Relaxed structures from a DFT study of the etch step *AuCl + *Cl → AuCl2(g) (the Au is an adatom, and takes Cl from the terrace) on Au(111) with 0.9 Cl per nm² on its terrace

They can include metastable forms and reference structures, such as a clean host or a free molecule. Learned potentials proposed many of the starting structures, and made any amorphous part.

A slab (Au65Cl2), relaxed in r2SCAN+rVV10 with the first 32 atoms held:
67
Lattice="11.5975 0 0 -5.7987 10.0437 0 0 0 25" pbc="T T F"
Au 0 1.674 6
Au 2.899 1.674 6
Au 5.799 1.674 6
Au 8.698 1.674 6
Au -1.45 4.185 6
Au 1.45 4.185 6
Au 4.349 4.185 6
Au 7.248 4.185 6
Au -2.899 6.696 6
Au 0 6.696 6
Au 2.899 6.696 6
Au 5.799 6.696 6
Au -4.349 9.207 6
Au -1.45 9.207 6
Au 1.45 9.207 6
Au 4.349 9.207 6
Au 1.45 0.837 8.367
Au 4.349 0.837 8.367
Au 7.248 0.837 8.367
Au 10.148 0.837 8.367
Au 0 3.348 8.367
Au 2.899 3.348 8.367
Au 5.799 3.348 8.367
Au 8.698 3.348 8.367
Au -1.45 5.859 8.367
Au 1.45 5.859 8.367
Au 4.349 5.859 8.367
Au 7.248 5.859 8.367
Au -2.899 8.37 8.367
Au 0 8.37 8.367
Au 2.899 8.37 8.367
Au 5.799 8.37 8.367
Au 0.007 0.011 10.741
Au 2.884 0.015 10.743
Au 5.793 0.006 10.702
Au 8.686 0.011 10.707
Au 4.34 2.513 10.731
Au 7.245 2.522 10.703
Au 10.143 2.51 10.727
Au -0.015 5.023 10.708
Au 2.897 5.024 10.713
Au 5.802 5.02 10.709
Au 8.685 5.03 10.699
Au -4.358 7.548 10.727
Au -1.456 7.533 10.706
Au 1.45 7.535 10.725
Au 4.338 7.529 10.717
Au 1.441 2.505 10.755
Au 1.385 4.228 13.05
Au 5.855 1.67 13.112
Au 8.631 1.677 13.133
Au -0.185 1.765 13.096
Au 3.058 1.755 13.098
Au -1.506 4.244 13.117
Au 4.417 4.229 13.104
Au 7.259 4.191 13.119
Au -2.888 6.67 13.124
Au -0.03 6.73 13.119
Au 2.879 6.737 13.134
Au 5.786 6.679 13.122
Au -4.351 9.06 13.094
Au -1.422 9.199 13.072
Au 1.436 9.214 13.116
Au 4.302 9.206 13.055
Cl 1.43 0.906 14.94
Au 2.862 4.959 15.19
Cl 2.727 4.705 17.423

A slab (Au65Cl2), relaxed in r2SCAN+rVV10 with the first 32 atoms held:
67
Lattice="11.5975 0 0 -5.7987 10.0437 0 0 0 25" pbc="T T F"
Au 0 1.674 6
Au 2.899 1.674 6
Au 5.799 1.674 6
Au 8.698 1.674 6
Au -1.45 4.185 6
Au 1.45 4.185 6
Au 4.349 4.185 6
Au 7.248 4.185 6
Au -2.899 6.696 6
Au 0 6.696 6
Au 2.899 6.696 6
Au 5.799 6.696 6
Au -4.349 9.207 6
Au -1.45 9.207 6
Au 1.45 9.207 6
Au 4.349 9.207 6
Au 1.45 0.837 8.367
Au 4.349 0.837 8.367
Au 7.248 0.837 8.367
Au 10.148 0.837 8.367
Au 0 3.348 8.367
Au 2.899 3.348 8.367
Au 5.799 3.348 8.367
Au 8.698 3.348 8.367
Au -1.45 5.859 8.367
Au 1.45 5.859 8.367
Au 4.349 5.859 8.367
Au 7.248 5.859 8.367
Au -2.899 8.37 8.367
Au 0 8.37 8.367
Au 2.899 8.37 8.367
Au 5.799 8.37 8.367
Au 1.455 2.499 10.733
Au 4.344 2.486 10.711
Au 7.249 2.513 10.721
Au 10.135 2.5 10.702
Au -0.027 5.041 10.681
Au 2.888 5.037 10.713
Au 5.829 5.05 10.704
Au 8.683 5.041 10.732
Au -1.459 7.541 10.726
Au 1.463 7.53 10.743
Au 7.236 7.538 10.744
Au 0.003 10.025 10.702
Au 2.886 10.031 10.708
Au 5.781 10.035 10.705
Au 2.899 0.021 10.755
Au 4.328 7.521 10.761
Au 4.447 4.164 12.927
Au 1.303 4.191 12.99
Au 5.797 1.601 13.101
Au 8.711 1.614 13.141
Au -0.039 1.655 13.101
Au 7.285 4.004 13.087
Au -1.483 4.16 13.064
Au -2.792 6.783 13.085
Au 5.639 6.813 13.123
Au -4.381 9.238 13.08
Au -1.43 9.234 13.134
Au 1.437 9.211 13.14
Au 4.302 9.254 13.139
Au 2.88 1.652 13.198
Au 0.005 6.725 13.152
Au 2.814 6.743 13.305
Cl 7.189 5.821 14.979
Au 2.929 4.722 15.057
Cl 2.995 2.429 15.783

A slab (Au65Cl2), relaxed in r2SCAN+rVV10 with the first 32 atoms held:
67
Lattice="11.5975 0 0 -5.7987 10.0437 0 0 0 22.5" pbc="T T F"
Au 0 1.674 6
Au 2.899 1.674 6
Au 5.799 1.674 6
Au 8.698 1.674 6
Au -1.45 4.185 6
Au 1.45 4.185 6
Au 4.349 4.185 6
Au 7.248 4.185 6
Au -2.899 6.696 6
Au 0 6.696 6
Au 2.899 6.696 6
Au 5.799 6.696 6
Au -4.349 9.207 6
Au -1.45 9.207 6
Au 1.45 9.207 6
Au 4.349 9.207 6
Au 1.45 0.837 8.367
Au 4.349 0.837 8.367
Au 7.248 0.837 8.367
Au 10.148 0.837 8.367
Au 0 3.348 8.367
Au 2.899 3.348 8.367
Au 5.799 3.348 8.367
Au 8.698 3.348 8.367
Au -1.45 5.859 8.367
Au 1.45 5.859 8.367
Au 4.349 5.859 8.367
Au 7.248 5.859 8.367
Au -2.899 8.37 8.367
Au 0 8.37 8.367
Au 2.899 8.37 8.367
Au 5.799 8.37 8.367
Au 0.012 0.023 10.717
Au 2.893 0.016 10.734
Au 4.35 2.513 10.708
Au 7.249 2.507 10.705
Au 10.132 2.502 10.706
Au -2.904 5.03 10.731
Au 0.002 4.992 10.698
Au 2.88 5.008 10.714
Au 5.792 5.016 10.709
Au 1.446 7.541 10.725
Au -4.341 7.555 10.729
Au -1.492 7.563 10.705
Au 4.365 7.558 10.683
Au 2.872 10.042 10.741
Au 1.441 2.538 10.752
Au 0 10.035 10.762
Au -0.153 6.697 12.927
Au 3.067 6.724 12.979
Au -0.026 1.706 13.139
Au 2.907 1.712 13.085
Au 5.819 1.737 13.128
Au 8.703 1.697 13.141
Au -1.435 4.126 13.125
Au 7.219 4.128 13.125
Au 4.351 4.182 13.12
Au -2.959 6.516 13.105
Au 5.836 6.684 13.062
Au -4.463 9.297 13.098
Au -1.331 9.337 13.1
Au 4.344 9.258 13.105
Au 1.512 9.24 13.19
Au 1.458 4.137 13.259
Au 1.418 6.147 15.006
Cl -2.831 8.362 14.983
Cl 1.366 8.427 15.766

A slab (Au64), relaxed in r2SCAN+rVV10 with the first 32 atoms held:
64
Lattice="11.5975 0 0 -5.7987 10.0437 0 0 0 22.5" pbc="T T F"
Au 0 1.674 6
Au 2.899 1.674 6
Au 5.799 1.674 6
Au 8.698 1.674 6
Au -1.45 4.185 6
Au 1.45 4.185 6
Au 4.349 4.185 6
Au 7.248 4.185 6
Au -2.899 6.696 6
Au 0 6.696 6
Au 2.899 6.696 6
Au 5.799 6.696 6
Au -4.349 9.207 6
Au -1.45 9.207 6
Au 1.45 9.207 6
Au 4.349 9.207 6
Au 1.45 0.837 8.367
Au 4.349 0.837 8.367
Au 7.248 0.837 8.367
Au 10.148 0.837 8.367
Au 0 3.348 8.367
Au 2.899 3.348 8.367
Au 5.799 3.348 8.367
Au 8.698 3.348 8.367
Au -1.45 5.859 8.367
Au 1.45 5.859 8.367
Au 4.349 5.859 8.367
Au 7.248 5.859 8.367
Au -2.899 8.37 8.367
Au 0 8.37 8.367
Au 2.899 8.37 8.367
Au 5.799 8.37 8.367
Au 2.889 0.005 10.717
Au 5.788 0.005 10.717
Au 8.688 0.005 10.717
Au 11.588 0.005 10.717
Au 1.44 2.515 10.718
Au 4.339 2.516 10.717
Au 7.238 2.516 10.716
Au 10.137 2.516 10.717
Au -0.01 5.027 10.717
Au 2.89 5.027 10.718
Au 5.789 5.027 10.717
Au 8.688 5.027 10.717
Au -1.46 7.538 10.717
Au 1.44 7.538 10.717
Au 4.34 7.538 10.717
Au 7.239 7.539 10.717
Au -0.014 1.681 13.107
Au 2.886 1.681 13.108
Au 5.784 1.681 13.108
Au 8.684 1.681 13.107
Au -1.464 4.191 13.107
Au 1.436 4.191 13.107
Au 4.336 4.192 13.108
Au 7.234 4.191 13.107
Au -2.914 6.703 13.108
Au -0.015 6.703 13.107
Au 2.886 6.703 13.107
Au 5.785 6.703 13.108
Au -4.363 9.214 13.108
Au -1.464 9.214 13.108
Au 1.435 9.214 13.107
Au 4.335 9.214 13.107

A molecule (AuCl2, net moment 1 μB), relaxed in r2SCAN+rVV10:
3
AuCl2
Au 0 -0.001 0.002
Cl 2.196 0.039 -0.026
Cl -2.196 -0.038 0.024

A slab (Au65Cl2), relaxed in r2SCAN+rVV10 with the first 32 atoms held:
67
Lattice="11.5975 0 0 -5.7987 10.0437 0 0 0 25" pbc="T T F"
Au 0 1.674 6
Au 2.899 1.674 6
Au 5.799 1.674 6
Au 8.698 1.674 6
Au -1.45 4.185 6
Au 1.45 4.185 6
Au 4.349 4.185 6
Au 7.248 4.185 6
Au -2.899 6.696 6
Au 0 6.696 6
Au 2.899 6.696 6
Au 5.799 6.696 6
Au -4.349 9.207 6
Au -1.45 9.207 6
Au 1.45 9.207 6
Au 4.349 9.207 6
Au 1.45 0.837 8.367
Au 4.349 0.837 8.367
Au 7.248 0.837 8.367
Au 10.148 0.837 8.367
Au 0 3.348 8.367
Au 2.899 3.348 8.367
Au 5.799 3.348 8.367
Au 8.698 3.348 8.367
Au -1.45 5.859 8.367
Au 1.45 5.859 8.367
Au 4.349 5.859 8.367
Au 7.248 5.859 8.367
Au -2.899 8.37 8.367
Au 0 8.37 8.367
Au 2.899 8.37 8.367
Au 5.799 8.37 8.367
Au 0.012 0.023 10.717
Au 2.893 0.016 10.735
Au 4.35 2.513 10.708
Au 7.249 2.507 10.705
Au 10.132 2.502 10.706
Au -2.904 5.03 10.731
Au 0.002 4.992 10.698
Au 2.88 5.007 10.714
Au 5.792 5.016 10.709
Au 1.446 7.541 10.725
Au -4.341 7.555 10.729
Au -1.492 7.563 10.705
Au 4.365 7.558 10.683
Au 2.872 10.042 10.741
Au 1.441 2.538 10.752
Au 0 10.035 10.762
Au -0.153 6.697 12.927
Au 3.067 6.724 12.979
Au -0.026 1.706 13.139
Au 2.907 1.712 13.085
Au 5.819 1.737 13.128
Au 8.703 1.697 13.141
Au -1.435 4.126 13.125
Au 7.219 4.128 13.125
Au 4.351 4.182 13.12
Au -2.959 6.516 13.105
Au 5.836 6.684 13.062
Au -4.463 9.297 13.098
Au -1.331 9.337 13.1
Au 4.344 9.258 13.105
Au 1.512 9.24 13.19
Au 1.458 4.137 13.259
Au 1.418 6.147 15.006
Cl -2.83 8.362 14.983
Cl 1.366 8.426 15.766

A slab (Au64), relaxed in r2SCAN+rVV10 with the first 32 atoms held:
64
Lattice="11.5975 0 0 -5.7987 10.0437 0 0 0 25" pbc="T T F"
Au 0 1.674 6
Au 2.899 1.674 6
Au 5.799 1.674 6
Au 8.698 1.674 6
Au -1.45 4.185 6
Au 1.45 4.185 6
Au 4.349 4.185 6
Au 7.248 4.185 6
Au -2.899 6.696 6
Au 0 6.696 6
Au 2.899 6.696 6
Au 5.799 6.696 6
Au -4.349 9.207 6
Au -1.45 9.207 6
Au 1.45 9.207 6
Au 4.349 9.207 6
Au 1.45 0.837 8.367
Au 4.349 0.837 8.367
Au 7.248 0.837 8.367
Au 10.148 0.837 8.367
Au 0 3.348 8.367
Au 2.899 3.348 8.367
Au 5.799 3.348 8.367
Au 8.698 3.348 8.367
Au -1.45 5.859 8.367
Au 1.45 5.859 8.367
Au 4.349 5.859 8.367
Au 7.248 5.859 8.367
Au -2.899 8.37 8.367
Au 0 8.37 8.367
Au 2.899 8.37 8.367
Au 5.799 8.37 8.367
Au 2.889 0.005 10.717
Au 5.788 0.005 10.717
Au 8.688 0.005 10.717
Au 11.588 0.005 10.717
Au 1.44 2.515 10.718
Au 4.339 2.516 10.717
Au 7.238 2.516 10.716
Au 10.137 2.516 10.717
Au -0.01 5.027 10.717
Au 2.89 5.027 10.718
Au 5.789 5.027 10.717
Au 8.688 5.027 10.717
Au -1.46 7.538 10.717
Au 1.44 7.538 10.717
Au 4.34 7.538 10.717
Au 7.239 7.539 10.717
Au -0.014 1.681 13.107
Au 2.886 1.681 13.108
Au 5.784 1.681 13.108
Au 8.684 1.681 13.107
Au -1.464 4.191 13.107
Au 1.436 4.191 13.107
Au 4.336 4.192 13.108
Au 7.234 4.191 13.107
Au -2.914 6.703 13.108
Au -0.015 6.703 13.107
Au 2.886 6.703 13.107
Au 5.785 6.703 13.108
Au -4.363 9.214 13.108
Au -1.464 9.214 13.108
Au 1.435 9.214 13.107
Au 4.335 9.214 13.107

A slab (Au65Cl2), relaxed in r2SCAN+rVV10 with the first 32 atoms held:
67
Lattice="11.5975 0 0 -5.7987 10.0437 0 0 0 22.5" pbc="T T F"
Au 0 1.674 6
Au 2.899 1.674 6
Au 5.799 1.674 6
Au 8.698 1.674 6
Au -1.45 4.185 6
Au 1.45 4.185 6
Au 4.349 4.185 6
Au 7.248 4.185 6
Au -2.899 6.696 6
Au 0 6.696 6
Au 2.899 6.696 6
Au 5.799 6.696 6
Au -4.349 9.207 6
Au -1.45 9.207 6
Au 1.45 9.207 6
Au 4.349 9.207 6
Au 1.45 0.837 8.367
Au 4.349 0.837 8.367
Au 7.248 0.837 8.367
Au 10.148 0.837 8.367
Au 0 3.348 8.367
Au 2.899 3.348 8.367
Au 5.799 3.348 8.367
Au 8.698 3.348 8.367
Au -1.45 5.859 8.367
Au 1.45 5.859 8.367
Au 4.349 5.859 8.367
Au 7.248 5.859 8.367
Au -2.899 8.37 8.367
Au 0 8.37 8.367
Au 2.899 8.37 8.367
Au 5.799 8.37 8.367
Au 0.001 0.005 10.711
Au 2.897 0 10.717
Au 8.69 0.001 10.707
Au 1.445 2.506 10.711
Au 4.342 2.513 10.715
Au 7.239 2.519 10.732
Au 10.143 2.512 10.714
Au -0.006 5.025 10.707
Au 2.894 5.029 10.73
Au 5.791 5.025 10.743
Au 8.685 5.024 10.733
Au -1.454 7.54 10.703
Au 1.448 7.532 10.731
Au 4.339 7.532 10.73
Au 7.242 7.536 10.715
Au -0.01 10.041 10.703
Au 5.777 1.64 13.099
Au -0.001 1.672 13.126
Au 2.879 1.654 13.123
Au 8.714 1.655 13.1
Au 4.312 4.119 13.081
Au -1.428 4.176 13.1
Au 1.418 4.162 13.092
Au 7.282 4.162 13.091
Au -2.883 6.726 13.099
Au -0.036 6.695 13.098
Au 2.859 6.717 13.088
Au 5.836 6.758 13.081
Au -4.343 9.231 13.123
Au -1.455 9.207 13.125
Au 1.429 9.235 13.098
Au 4.352 9.243 13.092
Au 5.07 5.441 15.514
Cl 7.046 4.299 15.701
Cl 3.094 6.585 15.698

A slab (Au65Cl2), relaxed in r2SCAN+rVV10 with the first 32 atoms held:
67
Lattice="11.5975 0 0 -5.7987 10.0437 0 0 0 22.5" pbc="T T F"
Au 0 1.674 6
Au 2.899 1.674 6
Au 5.799 1.674 6
Au 8.698 1.674 6
Au -1.45 4.185 6
Au 1.45 4.185 6
Au 4.349 4.185 6
Au 7.248 4.185 6
Au -2.899 6.696 6
Au 0 6.696 6
Au 2.899 6.696 6
Au 5.799 6.696 6
Au -4.349 9.207 6
Au -1.45 9.207 6
Au 1.45 9.207 6
Au 4.349 9.207 6
Au 1.45 0.837 8.367
Au 4.349 0.837 8.367
Au 7.248 0.837 8.367
Au 10.148 0.837 8.367
Au 0 3.348 8.367
Au 2.899 3.348 8.367
Au 5.799 3.348 8.367
Au 8.698 3.348 8.367
Au -1.45 5.859 8.367
Au 1.45 5.859 8.367
Au 4.349 5.859 8.367
Au 7.248 5.859 8.367
Au -2.899 8.37 8.367
Au 0 8.37 8.367
Au 2.899 8.37 8.367
Au 5.799 8.37 8.367
Au 2.893 0.012 10.73
Au 5.787 0.007 10.706
Au 8.69 0.01 10.713
Au 11.592 0.004 10.705
Au 1.447 2.514 10.728
Au 4.338 2.516 10.73
Au 7.246 2.522 10.71
Au 10.135 2.522 10.71
Au -0.008 5.027 10.713
Au 2.89 5.027 10.74
Au 5.791 5.027 10.714
Au 8.691 5.031 10.714
Au -4.351 7.537 10.701
Au -1.463 7.538 10.701
Au 1.443 7.536 10.732
Au 4.336 7.533 10.731
Au 2.884 1.648 13.085
Au -0.047 1.674 13.092
Au 5.824 1.675 13.093
Au 8.687 1.691 13.125
Au -1.486 4.193 13.123
Au 1.365 4.2 13.078
Au 4.413 4.206 13.078
Au 7.265 4.193 13.123
Au -2.908 6.706 13.123
Au -0.048 6.707 13.1
Au 5.83 6.711 13.096
Au 2.89 6.755 13.086
Au -4.373 9.191 13.093
Au -1.442 9.191 13.096
Au 1.432 9.246 13.099
Au 4.345 9.246 13.094
Au 2.899 4.18 15.507
Cl 2.917 1.898 15.698
Cl 2.891 6.461 15.696

A slab (Au65Cl2), relaxed in r2SCAN+rVV10 with the first 32 atoms held:
67
Lattice="11.5975 0 0 -5.7987 10.0437 0 0 0 22.5" pbc="T T F"
Au 0 1.674 6
Au 2.899 1.674 6
Au 5.799 1.674 6
Au 8.698 1.674 6
Au -1.45 4.185 6
Au 1.45 4.185 6
Au 4.349 4.185 6
Au 7.248 4.185 6
Au -2.899 6.696 6
Au 0 6.696 6
Au 2.899 6.696 6
Au 5.799 6.696 6
Au -4.349 9.207 6
Au -1.45 9.207 6
Au 1.45 9.207 6
Au 4.349 9.207 6
Au 1.45 0.837 8.367
Au 4.349 0.837 8.367
Au 7.248 0.837 8.367
Au 10.148 0.837 8.367
Au 0 3.348 8.367
Au 2.899 3.348 8.367
Au 5.799 3.348 8.367
Au 8.698 3.348 8.367
Au -1.45 5.859 8.367
Au 1.45 5.859 8.367
Au 4.349 5.859 8.367
Au 7.248 5.859 8.367
Au -2.899 8.37 8.367
Au 0 8.37 8.367
Au 2.899 8.37 8.367
Au 5.799 8.37 8.367
Au 2.898 0.005 10.701
Au 5.787 0.005 10.703
Au 8.691 0.003 10.732
Au 11.585 0.001 10.731
Au 1.444 2.516 10.705
Au 4.343 2.523 10.73
Au 7.237 2.518 10.706
Au 10.138 2.521 10.713
Au -2.902 5.034 10.71
Au -0.014 5.033 10.71
Au 2.896 5.027 10.728
Au 5.788 5.027 10.73
Au -1.457 7.542 10.715
Au 1.441 7.538 10.714
Au 4.341 7.538 10.74
Au 7.241 7.538 10.715
Au -0.007 1.714 13.094
Au 2.873 1.661 13.092
Au 5.805 1.661 13.098
Au 8.679 1.715 13.101
Au -1.463 4.202 13.128
Au 1.401 4.187 13.091
Au 4.334 4.161 13.084
Au 7.271 4.187 13.095
Au -2.884 6.704 13.124
Au -0.038 6.705 13.124
Au 2.814 6.715 13.08
Au 5.861 6.715 13.08
Au -4.321 9.221 13.095
Au -1.459 9.219 13.124
Au 1.4 9.221 13.102
Au 4.336 9.266 13.085
Au 4.337 6.705 15.51
Cl 4.349 4.422 15.696
Cl 4.327 8.987 15.695
